Relaxed structures: R-3m B13C2(0001) on I4/mmm TiAl3(101)

4 cells of B13C2(0001) on 6 of TiAl3(101), with [1-100] along [10-1]; the film is strained by +1.4% and −4.2% in the plane and +0.8% along its normal. The learned potential PET-MAD placed the film on the substrate, for up to three pairs of terminations. DFT then relaxed up to 6 Å on each side of the interface, with the rest of the substrate held and the rest of the film rigid, and the same atoms of each slab alone.

The interface (Al72B156C24Ti24), relaxed in r2SCAN+rVV10:
276
Lattice="0 9.3611 0 -11.4469 0 0 0 0 38.4" pbc="T T F"
Al -7.632 0.334 6.706
Al -3.817 0.334 6.706
Al -0.001 0.334 6.706
Al -9.54 5.015 6.706
Al -5.724 5.015 6.706
Al -1.909 5.015 6.706
Ti -7.633 3.157 7.495
Ti -3.817 3.157 7.495
Ti -0.002 3.157 7.495
Ti -9.541 7.838 7.495
Ti -5.725 7.838 7.495
Ti -1.909 7.838 7.495
Al -9.539 1.221 8.317
Al -5.723 1.221 8.317
Al -1.907 1.221 8.317
Al -7.631 5.902 8.317
Al -3.815 5.902 8.317
Al 0 5.902 8.317
Al -9.539 3.916 9.252
Al -5.723 3.916 9.252
Al -1.908 3.916 9.252
Al -7.631 8.596 9.252
Al -3.816 8.596 9.252
Al 0 8.596 9.252
Al -7.634 1.968 10.09
Al -3.818 1.968 10.09
Al -0.003 1.968 10.09
Al -9.541 6.649 10.09
Al -5.726 6.649 10.09
Al -1.91 6.649 10.09
Ti -9.539 0.017 10.97
Ti -5.724 0.017 10.97
Ti -1.908 0.017 10.97
Ti -7.631 4.698 10.97
Ti -3.816 4.698 10.97
Ti 0 4.698 10.97
Al -9.539 2.744 11.827
Al -5.723 2.744 11.827
Al -1.908 2.744 11.827
Al -7.631 7.424 11.827
Al -3.816 7.424 11.827
Al 0 7.424 11.827
Al -7.631 0.792 12.698
Al -3.816 0.792 12.698
Al 0 0.792 12.698
Al -9.539 5.473 12.698
Al -5.723 5.473 12.698
Al -1.908 5.473 12.698
Al -7.631 3.522 13.57
Al -3.816 3.522 13.57
Al 0 3.522 13.57
Al -9.539 8.202 13.57
Al -5.723 8.202 13.57
Al -1.908 8.202 13.57
Ti -9.545 1.566 14.439
Ti -1.894 1.585 14.445
Ti -7.626 6.247 14.438
Ti -3.829 6.266 14.445
Ti -5.734 1.576 14.455
Ti -11.437 6.256 14.455
Al -9.523 4.286 15.303
Al -5.759 4.299 15.306
Al -1.879 4.339 15.339
Al -11.412 8.979 15.306
Al -7.649 8.967 15.304
Al -3.844 9.02 15.339
Al -3.79 2.46 16.126
Al -1.934 7.14 16.127
Al -7.679 2.324 16.201
Al -11.432 2.397 16.216
Al -9.492 7.005 16.2
Al -5.739 7.078 16.215
Al -1.882 0.439 16.992
Al -3.842 5.119 16.992
Al -9.504 0.344 17.08
Al -5.821 0.432 17.06
Al -7.667 5.024 17.078
Al -11.349 5.112 17.06
Ti -5.726 3.104 17.811
Ti -11.444 7.784 17.812
Ti -9.55 3.091 18.06
Ti -1.873 3.182 18.099
Ti -7.621 7.773 18.057
Ti -3.852 7.862 18.1
Al -3.806 1.333 18.532
Al -1.919 6.011 18.533
Al -5.8 5.785 18.747
Al -11.373 1.104 18.752
Al -7.902 1.151 19.031
Al -9.266 5.832 19.031
Al -3.865 4.354 19.456
Al -1.862 9.035 19.457
Al -7.337 3.81 19.67
Al -11.337 4.615 19.681
Al -9.831 8.491 19.67
Al -5.831 9.295 19.681
B -10.842 2.637 20.448
B -5.205 2.649 20.434
B -6.324 7.317 20.447
B -0.514 7.33 20.434
B -9.964 1.14 20.501
B -3.357 2.577 20.457
B -9.102 2.682 20.488
B -7.202 5.82 20.502
B -2.362 7.258 20.458
B -8.064 7.362 20.488
B -4.277 1.116 20.596
B -1.441 5.797 20.596
C -7.127 0.645 21.074
C -1.417 0.617 21.138
C -10.039 5.325 21.074
C -4.302 5.298 21.139
B -8.502 1.335 21.509
B -5.765 1.34 21.545
B -2.782 1.301 21.548
B -0.05 1.323 21.502
B -10 3.818 21.525
B -4.298 3.786 21.544
B -11.401 6.022 21.545
B -8.665 6.016 21.51
B -5.669 6.002 21.502
B -2.937 5.981 21.549
B -7.166 8.499 21.525
B -1.421 8.467 21.544
B -2.814 2.936 22.135
B -8.541 2.974 22.135
B -5.74 2.963 22.125
B -0.028 2.958 22.118
B -11.426 7.645 22.125
B -5.691 7.637 22.118
B -2.905 7.616 22.136
B -8.624 7.654 22.135
B -10.013 0.53 22.162
B -4.271 0.509 22.203
B -7.153 5.21 22.162
B -1.447 5.19 22.203
C -1.422 3.64 22.446
C -7.14 3.666 22.444
C -10.025 8.347 22.444
C -4.297 8.32 22.446
B -10.92 1.648 23.204
B -9.084 1.642 23.202
B -5.208 1.636 23.222
B -3.363 1.637 23.233
B -10.014 3.198 23.189
B -4.279 3.17 23.203
B -8.082 6.322 23.202
B -6.246 6.328 23.204
B -2.356 6.318 23.233
B -0.51 6.318 23.221
B -7.152 7.878 23.189
B -1.441 7.851 23.203
B -7.142 3.682 23.895
B -1.422 3.669 23.895
B -4.298 8.349 23.895
B -10.025 8.363 23.895
B -8.057 1.129 24.516
B -6.243 1.127 24.521
B -2.334 1.129 24.525
B -0.518 1.126 24.514
B -10.015 4.274 24.522
B -4.29 4.277 24.518
B -10.923 5.809 24.52
B -9.108 5.809 24.517
B -5.2 5.808 24.513
B -3.384 5.808 24.526
B -7.151 8.955 24.522
B -1.43 8.957 24.518
C -7.152 3.788 25.308
C -1.429 3.788 25.308
C -10.014 8.469 25.308
C -4.291 8.469 25.308
B -7.152 2.241 25.599
B -1.428 2.241 25.599
B -8.56 4.484 25.592
B -5.746 4.487 25.591
B -2.836 4.484 25.592
B -0.022 4.487 25.591
B -10.013 6.921 25.599
B -4.29 6.921 25.599
B -11.421 9.164 25.592
B -8.608 9.168 25.591
B -5.698 9.164 25.592
B -2.884 9.168 25.591
B -11.421 1.43 26.203
B -8.607 1.431 26.201
B -5.698 1.43 26.203
B -2.883 1.431 26.201
B -10.014 3.674 26.192
B -4.291 3.674 26.192
B -8.56 6.111 26.203
B -5.745 6.112 26.201
B -2.836 6.111 26.203
B -0.022 6.112 26.201
B -7.153 8.355 26.192
B -1.429 8.355 26.192
C -10.014 2.127 26.485
C -4.29 2.127 26.485
C -7.152 6.808 26.485
C -1.429 6.808 26.485
B -8.066 0.101 27.274
B -6.237 0.105 27.278
B -2.343 0.101 27.274
B -0.514 0.105 27.278
B -7.153 1.624 27.264
B -1.429 1.624 27.264
B -10.928 4.782 27.274
B -9.099 4.786 27.278
B -5.205 4.782 27.274
B -3.376 4.786 27.278
B -10.014 6.304 27.264
B -4.291 6.304 27.264
B -10.013 2.116 27.908
B -4.29 2.116 27.908
B -7.151 6.796 27.908
B -1.428 6.796 27.908
B -7.153 2.739 28.551
B -1.429 2.739 28.551
B -6.217 4.25 28.63
B -0.494 4.25 28.63
B -8.089 4.251 28.632
B -2.365 4.251 28.632
B -10.015 7.419 28.551
B -4.291 7.419 28.551
B -10.951 8.932 28.632
B -9.079 8.93 28.63
B -5.227 8.932 28.632
B -3.356 8.93 28.63
C -10.014 2.149 29.351
C -4.29 2.149 29.351
C -7.152 6.83 29.351
C -1.428 6.83 29.351
B -11.377 2.898 29.615
B -8.651 2.899 29.617
B -5.654 2.898 29.615
B -2.927 2.899 29.617
B -8.516 7.579 29.615
B -5.789 7.58 29.617
B -2.792 7.579 29.615
B -0.066 7.58 29.617
B -10.015 0.637 29.748
B -4.292 0.637 29.748
B -7.153 5.317 29.748
B -1.43 5.317 29.748
B -7.152 2.018 30.047
B -1.428 2.018 30.047
B -10.014 6.699 30.047
B -4.29 6.699 30.047
B -11.354 4.469 30.397
B -8.673 4.47 30.398
B -5.63 4.469 30.397
B -2.95 4.47 30.398
B -8.492 9.149 30.397
B -2.768 9.149 30.397
B -5.811 9.15 30.398
B -0.088 9.15 30.398
C -7.153 0.569 30.758
C -1.429 0.569 30.758
C -10.015 5.249 30.758
C -4.291 5.249 30.758
B -7.15 4.489 31.213
B -1.426 4.489 31.213
B -10.011 9.17 31.213
B -4.288 9.17 31.213
B -8.018 3.07 31.291
B -6.287 3.07 31.292
B -2.295 3.07 31.291
B -0.564 3.07 31.292
B -10.88 7.75 31.291
B -9.149 7.751 31.292
B -5.157 7.75 31.291
B -3.426 7.751 31.292
B -7.153 1.721 31.761
B -1.43 1.721 31.761
B -10.015 6.402 31.761
B -4.291 6.402 31.761
